Relaxed surfaces of LuCuO3 (Pnma)

Miller indices refer to the conventional cell with roughly a = 5.8 Å, b = 7.1 Å, c = 5.1 Å. A slab's termination, or an adsorbate's site, needn't be the most stable one. Unless it was free, the lattice is the bulk crystal's, which may come from another functional.

A (100) slab (8 Cu, 8 Lu and 24 O atoms), relaxed in r2SCAN+U:
40
Lattice="5.1349 0 0 0 6.8694 0 0 0 26.3553" pbc="T T F"
O 0.918 3.664 7.72
O 0.918 6.64 7.72
Lu 0.053 1.717 8.198
O 3.206 5.152 8.155
Cu 2.536 3.483 8.53
Cu 2.536 6.821 8.53
O 2.019 1.717 8.891
Lu 0.075 5.152 9.14
O 4.057 0.328 9.515
O 4.057 3.107 9.515
O 1.545 3.786 10.707
O 1.545 6.518 10.707
Lu 2.71 1.717 11.031
O 4.49 5.152 11.308
Cu 0.018 3.445 11.646
Cu 0.018 6.859 11.646
O 0.668 1.717 11.946
Lu 2.466 5.152 12.274
O 3.625 0.354 12.59
O 3.625 3.081 12.59
O 1.058 3.789 13.765
O 1.058 6.515 13.765
Lu 5.034 1.717 14.081
O 3.236 5.152 14.41
Cu 2.585 0.01 14.709
Cu 2.585 3.424 14.709
O 1.922 1.717 15.047
Lu 0.142 5.152 15.324
O 4.113 0.351 15.649
O 4.113 3.084 15.649
O 1.489 3.763 16.84
O 1.489 6.541 16.84
Lu 2.643 1.717 17.216
O 4.586 5.152 17.464
Cu 5.103 0.049 17.826
Cu 5.103 3.386 17.826
O 0.638 1.717 18.201
Lu 2.621 5.152 18.157
O 3.486 0.229 18.636
O 3.486 3.205 18.636

A (221) slab (20 Cu, 20 Lu and 60 O atoms), relaxed in r2SCAN+U with the first 37 atoms held:
100
Lattice="9.2256 0 0 4.1106 11.247 0 0 0 25.2212" pbc="T T F"
O 1.567 3.991 10.707
O 2.164 0.75 10.756
Cu 7.672 1.885 10.76
O 3.955 3.019 10.765
Cu 5.115 7.508 10.76
O 8.663 11.025 10.813
O 7.314 0.105 10.995
O 6.01 9.092 10.965
Lu 5.964 4.391 11.149
O 9.37 6.177 11.195
O 6.608 6.531 11.318
Lu 11.436 7.126 11.321
Cu 3.06 4.229 11.807
Cu 9.728 9.852 11.807
Lu 3.909 1.332 12.293
O 8.737 1.927 12.296
O 5.975 2.281 12.418
Lu 9.381 4.066 12.465
O 8.031 8.353 12.619
O 4.22 10.613 12.649
O 2.164 5.439 12.849
O 10.792 8.68 12.801
Cu 1.004 0.95 12.854
O 4.553 4.466 12.907
Cu 7.672 6.573 12.854
O 3.955 7.708 12.858
O 1.9 2.534 13.059
O 7.314 4.793 13.088
Lu 5.964 9.08 13.242
O 9.37 10.866 13.289
Lu 7.325 0.568 13.414
O 6.608 11.219 13.411
Cu 5.617 3.294 13.9
Cu 12.285 8.918 13.9
Lu 3.909 6.02 14.387
O 8.737 6.616 14.39
O 5.975 6.969 14.512
O 4.952 6.659 7.477
Cu 9.057 0.184 7.946
O 3.647 3.451 7.889
Cu 6.505 6.118 8.12
O 11.799 10.21 8.087
O 9.559 1.895 8.17
O 10.258 4.263 8.259
Lu 8.181 3.568 8.415
O 4.221 1.12 8.549
Cu 5.151 2.68 8.524
Lu 3.62 5.482 8.479
Cu 11.744 8.458 8.614
O 6.042 4.358 8.746
O 5.489 10.66 8.67
O 8.238 6.049 8.758
O 8.093 9.533 8.766
O 6.773 1.826 9.032
O 11.226 6.752 9.029
Lu 2.255 2.39 9.141
Lu 9.935 10.905 9.084
Cu 9.834 5.31 9.658
Cu 7.108 10.759 9.69
Lu 8.135 7.859 10.208
O 3.649 8.467 10.167
O 10.126 8.842 10.334
O 8.036 3.663 10.536
O 4.206 5.887 10.537
Lu 4.299 10.471 10.514
Lu 9.401 8.734 14.483
O 3.928 1.751 14.754
O 6.679 2.106 14.827
O 9.391 4.016 14.774
O 9.117 1.13 14.924
O 11.363 10.123 14.919
Cu 10.248 5.605 14.961
O 11.167 7.219 15.039
O 4.5 9.162 14.991
Cu 7.691 11.243 14.982
O 7.355 9.461 15.13
Lu 1.885 2.532 15.421
O 5.305 4.34 15.401
O 2.563 4.586 15.435
Lu 7.419 5.466 15.83
Cu 8.191 2.367 15.934
Cu 5.457 7.967 16.052
Lu 12.986 10.67 16.523
Lu 5.396 2.142 16.591
O 8.557 11.24 16.697
O 9.484 5.911 16.838
O 3.851 6.442 16.784
O 9.428 8.697 16.791
O 7.201 3.526 16.942
Cu 3.658 4.664 16.921
O 6.864 7.229 16.979
O 1.153 1.104 17.127
Cu 10.21 10.333 17.086
O 6.996 0.646 17.187
O 9.65 2.298 17.175
O 3.48 2.942 17.228
Lu 11.09 7.318 17.158
Lu 7.426 9.285 17.267
O 5.334 9.368 17.33
O 11.656 9.383 17.676

A (120) slab (16 Cu, 16 Lu and 48 O atoms), relaxed in r2SCAN+U:
80
Lattice="5.1349 0 0 0 14.1025 0 0 0 27.1936" pbc="T T F"
O 3.207 13.771 8.037
O 3.661 9.774 8.073
O 4.625 4.561 8.248
O 1.393 7.092 8.238
Lu 2.564 11.633 8.307
Cu 2.596 8.392 8.449
Cu 2.523 1.295 8.451
O 0.47 12.031 8.5
Lu 2.535 5.091 8.769
O 1.767 3.005 8.885
O 4.122 1.757 9.3
O 3.425 7.071 9.592
O 1.481 9.833 9.568
Cu 0.01 3.56 9.651
Lu 4.848 13.773 9.694
Cu 5.04 10.786 9.757
Lu 0.309 7.727 10.112
O 3.551 11.865 10.149
O 1.694 0.489 10.169
O 1.216 5.735 10.541
O 3.7 4.345 10.564
O 4.4 9.567 11.031
Lu 2.747 2.283 11.117
Cu 2.741 6.408 11.29
O 0.94 12.422 11.318
O 0.699 3.06 11.409
Cu 2.407 13.492 11.502
O 3.996 0.343 11.626
Lu 2.426 10.519 11.683
O 4.265 7.009 12.043
O 1.529 8.465 11.976
Lu 0.005 4.941 12.447
Cu 5.078 9.065 12.722
O 1.612 1.057 12.815
O 3.153 12.326 12.806
Cu 0.097 2.038 12.878
O 2.026 5.807 12.918
O 3.702 3.051 13.012
Lu 0.027 13.15 13.237
O 3.565 9.724 13.51
O 0.998 11.132 13.684
Lu 2.595 7.706 13.957
O 1.135 3.702 14.182
O 4.593 0.946 14.276
Cu 2.664 4.715 14.315
O 4.18 5.696 14.378
O 0.586 8.53 14.387
Cu 2.51 11.791 14.471
Lu 2.572 1.812 14.746
O 4.097 12.391 15.218
O 1.698 13.846 15.151
Lu 4.994 10.337 15.511
O 1.429 6.411 15.568
Cu 4.975 7.364 15.691
O 3.266 3.694 15.784
Cu 0.174 0.345 15.903
O 3.507 8.434 15.876
Lu 0.18 4.47 16.077
O 1.832 11.289 16.163
O 1.133 2.409 16.629
O 3.784 1.018 16.653
O 4.261 6.264 17.024
O 0.983 8.991 17.044
Lu 2.877 13.129 17.081
Cu 2.472 10.07 17.437
Cu 2.577 3.193 17.542
Lu 2.281 7.083 17.5
O 4.049 11.023 17.626
O 0.858 13.784 17.602
O 1.554 4.996 17.894
O 4.334 3.748 18.309
Lu 5.102 1.663 18.425
Cu 5.09 5.458 18.742
O 3.037 8.825 18.693
Cu 0.028 12.463 18.745
O 2.057 2.193 18.946
Lu 5.131 9.223 18.886
O 3.96 13.764 18.955
O 1.094 11.081 19.12
O 0.639 7.085 19.157

A (110) slab (12 Cu, 12 Lu and 36 O atoms), relaxed in r2SCAN+U:
60
Lattice="5.1349 0 0 0 9.2256 0 0 0 29.4739" pbc="T T F"
O 3.177 0.808 7.823
O 0.979 8.444 8.205
Lu 0.12 1.147 8.467
O 1.268 3.128 8.609
Cu 2.613 8.797 8.988
Cu 5.13 4.199 9.205
O 3.895 5.473 9.331
Lu 0.015 7.187 9.78
O 4.351 2.666 9.941
O 4.111 9.131 10.01
O 1.456 1.188 10.443
O 2.029 7.66 10.392
Lu 2.338 3.201 10.596
O 1.118 5.252 10.699
Cu 2.691 6.128 11.191
Cu 5.057 1.568 11.354
O 4.158 7.068 11.812
Lu 2.647 9.055 12.007
O 3.296 4.621 12.107
O 3.536 1.901 12.291
O 1.039 3.277 12.609
O 0.623 0.483 12.714
Lu 0.141 5.327 12.922
O 1.517 7.313 13.143
Cu 2.593 3.616 13.54
Cu 5.119 8.207 13.626
O 3.583 9.089 14.076
Lu 5.015 1.919 14.269
O 4.111 3.988 14.502
O 4.474 6.695 14.525
O 1.906 2.578 14.949
O 1.544 5.284 14.972
Lu 2.447 7.354 15.205
O 1.016 0.183 15.398
Cu 2.551 1.065 15.848
Cu 0.025 5.657 15.934
O 4.084 1.959 16.331
Lu 2.708 3.945 16.552
O 3.191 8.789 16.76
O 3.606 5.995 16.865
O 0.968 7.371 17.182
O 0.729 4.651 17.367
Lu 0.08 0.218 17.467
O 1.591 2.204 17.662
Cu 2.489 7.705 18.12
Cu 0.124 3.145 18.283
O 3.686 4.02 18.775
Lu 4.905 6.071 18.878
O 4.023 8.084 19.03
O 4.596 1.613 19.082
O 1.543 0.142 19.464
O 1.783 6.606 19.532
Lu 2.583 2.085 19.694
O 1.328 3.799 20.143
Cu 2.563 5.073 20.269
Cu 0.045 0.475 20.486
O 3.836 6.144 20.865
Lu 2.688 8.125 21.007
O 3.547 0.828 21.269
O 0.61 8.465 21.651
